Relaxed crystal structures

Co2RuAl3 (P-3m1), relaxed in r2SCAN:
{"group": "P-3m1", "cell": {"a": 4.073, "c": 5.003}, "sites": [["Ru", "1a", 0, 0, 0], ["Al", "1b", 0, 0, 0.5], ["Co", "2d", "1/3", "2/3", 0.3376], ["Al", "2d", "1/3", "2/3", 0.8259]]}

Ta2Co3Al (P63/mmc), relaxed in r2SCAN:
{"group": "P6_3/mmc", "cell": {"a": 4.88, "c": 7.678}, "sites": [["Ta", "4f", "1/3", "2/3", 0.0613], ["Al", "2a", 0, 0, 0], ["Co", "6h", 0.8284, 0.6568, 0.25]]}

Co2TaAl (Fm-3m), no spin, relaxed in r2SCAN:
{"group": "Fm-3m", "cell": {"a": 5.885}, "sites": [["Co", "8c", 0.25, 0.25, 0.25], ["Ta", "4a", 0, 0, 0], ["Al", "4b", 0.5, 0.5, 0.5]]}

Co2OsAl3 (P-3m1), relaxed in r2SCAN:
{"group": "P-3m1", "cell": {"a": 4.09, "c": 5.022}, "sites": [["Os", "1a", 0, 0, 0], ["Al", "1b", 0, 0, 0.5], ["Co", "2d", "1/3", "2/3", 0.336], ["Al", "2d", "1/3", "2/3", 0.8234]]}

Co2BeAl (Fm-3m), relaxed in r2SCAN:
{"group": "Fm-3m", "cell": {"a": 5.428}, "sites": [["Co", "8c", 0.25, 0.25, 0.25], ["Be", "4a", 0, 0, 0], ["Al", "4b", 0.5, 0.5, 0.5]]}

Co3RuAl4 (Im-3m), relaxed in r2SCAN:
{"group": "Im-3m", "cell": {"a": 5.742}, "sites": [["Ru", "2a", 0, 0, 0], ["Co", "6b", 0, 0.5, 0.5], ["Al", "8c", 0.25, 0.25, 0.25]]}

Co4Ni4PtAl (Cmmm), relaxed in r2SCAN:
{"group": "Cmmm", "cell": {"a": 3.573, "b": 17.894, "c": 3.558}, "sites": [["Al", "2a", 0, 0, 0], ["Pt", "2c", 0.5, 0, 0.5], ["Ni", "4i", 0, 0.3918, 0], ["Ni", "4j", 0, 0.1079, 0.5], ["Co", "4i", 0, 0.2024, 0], ["Co", "4j", 0, 0.2976, 0.5]]}
